Relaxed structures from a DFT study of the reaction SiHCl3(g) → SiCl3* + H* (dissociative adsorption) at two top atoms that surface each other across a trough (bare Si and bare Si) on otherwise H-covered Si(110)

They can include metastable forms and reference structures, such as a clean host or a free molecule. Learned potentials proposed many of the starting structures, and made any amorphous part.

A slab (Cl3H23Si61), relaxed in r2SCAN+rVV10 with the first 24 atoms held:
87
Lattice="11.5311 0 0 0 10.8716 0 0 0 25" pbc="T T F"
H 0 0.499 6
H 3.844 0.499 6
H 7.687 0.499 6
H 1.922 3.578 6
H 5.766 3.578 6
H 9.609 3.578 6
H 0 5.934 6
H 3.844 5.934 6
H 7.687 5.934 6
H 1.922 9.014 6
H 5.766 9.014 6
H 9.609 9.014 6
Si 0 1.359 7.217
Si 3.844 1.359 7.217
Si 7.687 1.359 7.217
Si 1.922 2.718 7.217
Si 5.766 2.718 7.217
Si 9.609 2.718 7.217
Si 0 6.795 7.217
Si 3.844 6.795 7.217
Si 7.687 6.795 7.217
Si 1.922 8.154 7.217
Si 5.766 8.154 7.217
Si 9.609 8.154 7.217
Si 0 0 9.13
Si 3.844 0.001 9.135
Si 7.687 0.001 9.133
Si 1.923 4.077 9.129
Si 5.765 4.078 9.125
Si 9.608 4.079 9.129
Si 0 5.432 9.128
Si 3.844 5.434 9.126
Si 7.686 5.436 9.13
Si 1.922 9.513 9.132
Si 5.765 9.513 9.133
Si 9.609 9.514 9.13
Si 11.53 1.365 11.045
Si 1.923 2.719 11.049
Si 5.764 2.723 11.045
Si 9.608 2.723 11.049
Si -0.001 6.788 11.047
Si 3.845 6.793 11.046
Si 1.92 8.147 11.049
Si 9.611 8.149 11.044
Si 3.845 1.359 11.058
Si 7.686 1.365 11.052
Si 7.687 6.794 11.05
Si 5.765 8.154 11.055
Si 7.696 0 12.968
Si 11.528 0.006 12.963
Si 1.919 4.075 12.97
Si 5.767 4.083 12.971
Si 9.608 4.077 12.973
Si 3.84 5.433 12.973
Si 7.689 5.441 12.974
Si 11.53 5.437 12.972
Si 1.913 9.511 12.964
Si 5.769 9.517 12.974
Si 9.614 9.511 12.958
Si 3.838 10.865 12.978
Si 5.769 2.647 14.804
Si 3.836 6.851 14.823
Si -0.001 1.366 14.879
Si 3.833 1.365 14.896
Si 7.701 1.361 14.89
Si 1.917 2.714 14.884
Si 9.613 2.714 14.887
Si 7.695 6.812 14.882
Si 11.524 6.801 14.885
Si 1.909 8.151 14.888
Si 5.768 8.15 14.895
Si 9.613 8.157 14.875
H -0.001 0.488 16.089
H 3.851 0.496 16.111
H 7.68 0.492 16.105
H 1.908 3.599 16.089
H 9.617 3.59 16.099
H 7.73 5.933 16.093
H 11.519 5.929 16.098
H 1.922 9.028 16.097
H 5.755 9.035 16.097
H 9.614 9.035 16.085
H 5.38 4.941 16.493
Si 5.45 4.929 17.959
Cl 7.129 3.951 18.555
Cl 5.492 6.843 18.645
Cl 3.812 3.972 18.683

A slab (Cl3H23Si61), relaxed in r2SCAN+rVV10 with the first 24 atoms held:
87
Lattice="11.5311 0 0 0 10.8716 0 0 0 25" pbc="T T F"
H 0 0.499 6
H 3.844 0.499 6
H 7.687 0.499 6
H 1.922 3.578 6
H 5.766 3.578 6
H 9.609 3.578 6
H 0 5.934 6
H 3.844 5.934 6
H 7.687 5.934 6
H 1.922 9.014 6
H 5.766 9.014 6
H 9.609 9.014 6
Si 0 1.359 7.217
Si 3.844 1.359 7.217
Si 7.687 1.359 7.217
Si 1.922 2.718 7.217
Si 5.766 2.718 7.217
Si 9.609 2.718 7.217
Si 0 6.795 7.217
Si 3.844 6.795 7.217
Si 7.687 6.795 7.217
Si 1.922 8.154 7.217
Si 5.766 8.154 7.217
Si 9.609 8.154 7.217
Si 3.844 0 9.133
Si 7.687 0 9.132
Si 1.923 4.077 9.13
Si 5.765 4.078 9.125
Si 9.608 4.08 9.129
Si 0.001 5.434 9.129
Si 3.844 5.433 9.124
Si 7.686 5.436 9.129
Si 1.923 9.512 9.132
Si 5.765 9.513 9.134
Si 9.609 9.513 9.13
Si 0 10.87 9.13
Si 7.688 1.365 11.05
Si 11.529 1.362 11.045
Si 1.922 2.717 11.049
Si 5.764 2.721 11.045
Si 9.61 2.722 11.047
Si 0 6.79 11.048
Si 3.844 6.792 11.043
Si 7.686 6.794 11.049
Si 9.61 8.148 11.045
Si 3.844 1.359 11.056
Si 1.921 8.148 11.051
Si 5.764 8.154 11.057
Si 7.697 0.001 12.965
Si 11.525 0 12.961
Si 1.919 4.073 12.971
Si 5.769 4.081 12.971
Si 9.61 4.075 12.971
Si 0 5.436 12.971
Si 3.842 5.43 12.966
Si 7.691 5.438 12.97
Si 1.914 9.512 12.967
Si 5.77 9.521 12.976
Si 9.611 9.505 12.963
Si 3.839 10.869 12.978
Si 5.773 2.663 14.82
Si 3.842 6.865 14.798
Si 3.84 1.368 14.898
Si 7.7 1.363 14.887
Si 11.527 1.357 14.876
Si 1.912 2.704 14.881
Si 9.615 2.712 14.885
Si 7.692 6.797 14.885
Si 11.526 6.798 14.886
Si 1.908 8.15 14.889
Si 5.776 8.147 14.893
Si 9.609 8.146 14.879
H 3.853 0.488 16.105
H 7.686 0.487 16.098
H 11.529 0.482 16.088
H 1.875 3.586 16.089
H 9.622 3.585 16.098
H 7.696 5.915 16.09
H 11.521 5.92 16.096
H 1.927 9.022 16.102
H 5.757 9.015 16.109
H 9.61 9.025 16.089
H 4.228 4.555 16.514
Si 4.102 4.642 17.973
Cl 2.453 5.732 18.452
Cl 3.935 2.771 18.747
Cl 5.755 5.554 18.721
